Relaxed structures: Pnma NiSi(011) on P63/mmc La(0001)

3 cells of NiSi(011) on 8 of La(0001), with [01-1] along [1-100]; the film is strained by +0.1% and −2.1% in the plane and +1.2% along its normal. The learned potential PET-MAD placed the film on the substrate, for up to three pairs of terminations. DFT then relaxed up to 6 Å on each side of the interface, with the rest of the substrate held and the rest of the film rigid, and the same atoms of each slab alone.

The interface (32 La, 60 Ni and 60 Si atoms), relaxed in r2SCAN+rVV10:
152
Lattice="0 6.4957 0 -15.0011 0 0 0 0 38.4" pbc="T T F"
La -14.997 2.159 7.269
La -11.247 2.159 7.269
La -7.496 2.159 7.269
La -3.746 2.159 7.269
La -13.122 5.407 7.269
La -9.372 5.407 7.269
La -5.621 5.407 7.269
La -1.871 5.407 7.269
La -13.114 3.236 10.038
La -9.364 3.236 10.038
La -5.613 3.236 10.038
La -1.863 3.236 10.038
La -14.989 6.484 10.038
La -11.239 6.484 10.038
La -7.488 6.484 10.038
La -3.738 6.484 10.038
La -13.27 1.178 12.907
La -14.827 4.425 12.908
La -1.826 1.002 13.038
La -9.257 1.296 12.98
La -11.267 4.247 13.02
La -3.839 4.548 12.97
La -5.583 1.276 13.113
La -7.522 4.518 13.11
La -11.29 0.322 15.517
La -1.767 3.571 15.521
La -5.149 3.923 16.336
La -7.921 0.687 16.355
La -13.455 2.672 16.361
La -14.596 5.918 16.358
La -3.642 0.615 16.541
La -9.403 3.869 16.532
Si -1.121 1.788 18.014
Si -11.919 5.036 18.012
Si -11.058 1.81 18.084
Si -1.981 5.057 18.089
Si -6.058 1.82 18.232
Si -6.987 5.069 18.23
Ni -2.818 3.06 18.854
Ni -10.223 6.308 18.854
Ni -12.727 0.485 19.022
Ni -12.752 3.102 19.037
Ni -7.795 3.058 19
Ni -0.311 3.733 19.024
Ni -5.247 6.306 18.998
Ni -0.286 6.349 19.037
Ni -2.7 0.438 19.285
Ni -7.689 0.46 19.326
Ni -10.341 3.685 19.283
Ni -5.353 3.709 19.319
Si -9.401 1.727 19.946
Si -14.403 1.798 19.897
Si -13.636 5.046 19.897
Si -3.642 4.974 19.946
Si -4.344 1.768 19.996
Si -8.698 5.014 19.997
Si -11.234 0.172 20.877
Si -1.806 3.421 20.877
Si -6.161 0.196 21.041
Si -6.879 3.443 21.04
Si -1.153 0.22 21.051
Si -11.886 3.467 21.051
Ni -12.831 1.52 21.736
Ni -0.209 4.768 21.736
Ni -7.835 1.504 21.781
Ni -2.81 1.519 21.778
Ni -10.23 4.766 21.779
Ni -5.205 4.752 21.779
Ni -10.322 2.072 22.066
Ni -5.294 2.09 22.111
Ni -0.307 2.103 22.095
Ni -12.733 5.35 22.095
Ni -7.746 5.338 22.111
Ni -2.717 5.319 22.066
Si -4.355 0.143 22.903
Si -14.366 0.165 22.901
Si -9.402 0.151 22.894
Si -13.676 3.413 22.903
Si -8.685 3.391 22.905
Si -3.639 3.399 22.896
Si -11.876 1.729 23.848
Si -6.876 1.729 23.848
Si -1.875 1.729 23.848
Si -11.165 4.975 23.849
Si -6.165 4.975 23.849
Si -1.164 4.975 23.849
Ni -12.812 6.287 24.646
Ni -7.812 6.287 24.646
Ni -2.811 6.287 24.646
Ni -10.228 3.039 24.651
Ni -5.228 3.039 24.651
Ni -0.228 3.039 24.651
Ni -10.313 0.368 24.99
Ni -5.313 0.368 24.99
Ni -0.313 0.368 24.99
Ni -12.727 3.612 24.994
Ni -7.727 3.612 24.994
Ni -2.727 3.612 24.994
Si -13.669 1.677 25.793
Si -8.669 1.677 25.793
Si -3.669 1.677 25.793
Si -14.372 4.926 25.791
Si -9.371 4.926 25.791
Si -4.371 4.926 25.791
Si -11.87 0.021 26.728
Si -6.869 0.021 26.728
Si -1.869 0.021 26.728
Si -11.171 3.269 26.73
Si -6.171 3.269 26.73
Si -1.17 3.269 26.73
Ni -10.235 1.343 27.529
Ni -5.234 1.343 27.529
Ni -0.234 1.343 27.529
Ni -12.805 4.591 27.526
Ni -7.805 4.591 27.526
Ni -2.804 4.591 27.526
Ni -12.715 1.897 27.858
Ni -7.714 1.897 27.858
Ni -2.714 1.897 27.858
Ni -10.326 5.147 27.857
Ni -5.326 5.147 27.857
Ni -0.325 5.147 27.857
Si -14.35 3.221 28.635
Si -9.35 3.221 28.635
Si -4.349 3.221 28.635
Si -13.691 6.467 28.635
Si -8.691 6.467 28.635
Si -3.69 6.467 28.635
Si -11.176 1.669 29.666
Si -6.176 1.669 29.666
Si -1.175 1.669 29.666
Si -11.865 4.918 29.667
Si -6.865 4.918 29.667
Si -1.864 4.918 29.667
Ni -12.838 2.981 30.394
Ni -7.838 2.981 30.394
Ni -2.837 2.981 30.394
Ni -10.202 6.228 30.398
Ni -5.201 6.228 30.398
Ni -0.201 6.228 30.398
Ni -12.756 0.354 30.641
Ni -7.756 0.354 30.641
Ni -2.755 0.354 30.641
Ni -10.286 3.604 30.642
Ni -5.285 3.604 30.642
Ni -0.285 3.604 30.642
Si -14.429 1.65 31.386
Si -9.428 1.65 31.386
Si -4.428 1.65 31.386
Si -13.609 4.895 31.39
Si -8.609 4.895 31.39
Si -3.609 4.895 31.39

The strained slab of Pnma NiSi(011) alone (60 Ni and 60 Si atoms), relaxed in r2SCAN+rVV10:
120
Lattice="0 6.4957 0 -15.0011 0 0 0 0 26.88" pbc="T T F"
Si -11.059 1.874 6.819
Si -6.059 1.874 6.819
Si -1.058 1.874 6.82
Si -11.892 5.122 6.82
Si -6.891 5.122 6.82
Si -1.891 5.122 6.82
Ni -12.738 3.173 7.607
Ni -7.738 3.173 7.607
Ni -2.738 3.173 7.607
Ni -10.212 6.421 7.606
Ni -5.212 6.421 7.606
Ni -0.211 6.421 7.606
Ni -12.659 0.549 7.836
Ni -7.659 0.549 7.836
Ni -2.659 0.549 7.836
Ni -10.291 3.797 7.836
Ni -5.291 3.797 7.836
Ni -0.29 3.797 7.836
Si -14.322 1.863 8.593
Si -9.322 1.863 8.593
Si -4.322 1.863 8.593
Si -13.628 5.111 8.593
Si -8.628 5.111 8.593
Si -3.628 5.111 8.593
Si -11.149 0.304 9.605
Si -6.149 0.304 9.605
Si -1.148 0.304 9.605
Si -11.802 3.552 9.605
Si -6.801 3.552 9.605
Si -1.801 3.552 9.605
Ni -12.775 1.626 10.387
Ni -7.775 1.627 10.387
Ni -2.774 1.627 10.387
Ni -10.175 4.874 10.387
Ni -5.175 4.874 10.388
Ni -0.175 4.874 10.387
Ni -10.262 2.189 10.725
Ni -5.262 2.189 10.725
Ni -0.261 2.189 10.725
Ni -12.688 5.436 10.724
Ni -7.688 5.436 10.724
Ni -2.687 5.436 10.724
Si -14.327 0.257 11.518
Si -9.326 0.257 11.518
Si -4.326 0.257 11.518
Si -13.624 3.505 11.52
Si -8.624 3.505 11.52
Si -3.623 3.505 11.52
Si -11.831 1.849 12.468
Si -6.831 1.849 12.468
Si -1.83 1.849 12.468
Si -11.12 5.095 12.469
Si -6.119 5.095 12.469
Si -1.119 5.095 12.469
Ni -10.183 3.159 13.271
Ni -5.183 3.159 13.271
Ni -0.182 3.159 13.271
Ni -12.767 6.407 13.266
Ni -7.766 6.407 13.266
Ni -2.766 6.407 13.266
Ni -10.268 0.487 13.61
Ni -5.268 0.487 13.61
Ni -0.267 0.487 13.61
Ni -12.682 3.732 13.613
Ni -7.682 3.732 13.613
Ni -2.681 3.732 13.613
Si -13.624 1.797 14.413
Si -8.624 1.797 14.413
Si -3.623 1.797 14.413
Si -14.326 5.046 14.411
Si -9.326 5.046 14.411
Si -4.326 5.046 14.411
Si -11.824 0.141 15.348
Si -6.824 0.141 15.348
Si -1.824 0.141 15.348
Si -11.126 3.389 15.35
Si -6.125 3.389 15.35
Si -1.125 3.389 15.35
Ni -10.19 1.463 16.148
Ni -5.189 1.463 16.148
Ni -0.189 1.463 16.148
Ni -12.76 4.711 16.145
Ni -7.759 4.711 16.145
Ni -2.759 4.711 16.145
Ni -12.669 2.017 16.478
Ni -7.669 2.017 16.478
Ni -2.669 2.017 16.478
Ni -10.281 5.266 16.476
Ni -5.28 5.266 16.476
Ni -0.28 5.266 16.476
Si -13.646 0.092 17.255
Si -8.646 0.092 17.255
Si -3.645 0.092 17.255
Si -14.305 3.341 17.255
Si -9.305 3.341 17.255
Si -4.304 3.341 17.255
Si -11.131 1.789 18.285
Si -6.13 1.789 18.285
Si -1.13 1.789 18.285
Si -11.82 5.038 18.287
Si -6.819 5.038 18.287
Si -1.819 5.038 18.287
Ni -12.793 3.101 19.013
Ni -7.792 3.101 19.013
Ni -2.792 3.101 19.013
Ni -10.156 6.348 19.018
Ni -5.156 6.348 19.018
Ni -0.156 6.348 19.018
Ni -12.711 0.474 19.26
Ni -7.71 0.474 19.26
Ni -2.71 0.474 19.26
Ni -10.24 3.724 19.262
Ni -5.24 3.724 19.262
Ni -0.239 3.724 19.262
Si -14.383 1.77 20.006
Si -9.383 1.77 20.006
Si -4.383 1.77 20.006
Si -13.564 5.015 20.01
Si -8.564 5.015 20.01
Si -3.563 5.015 20.01
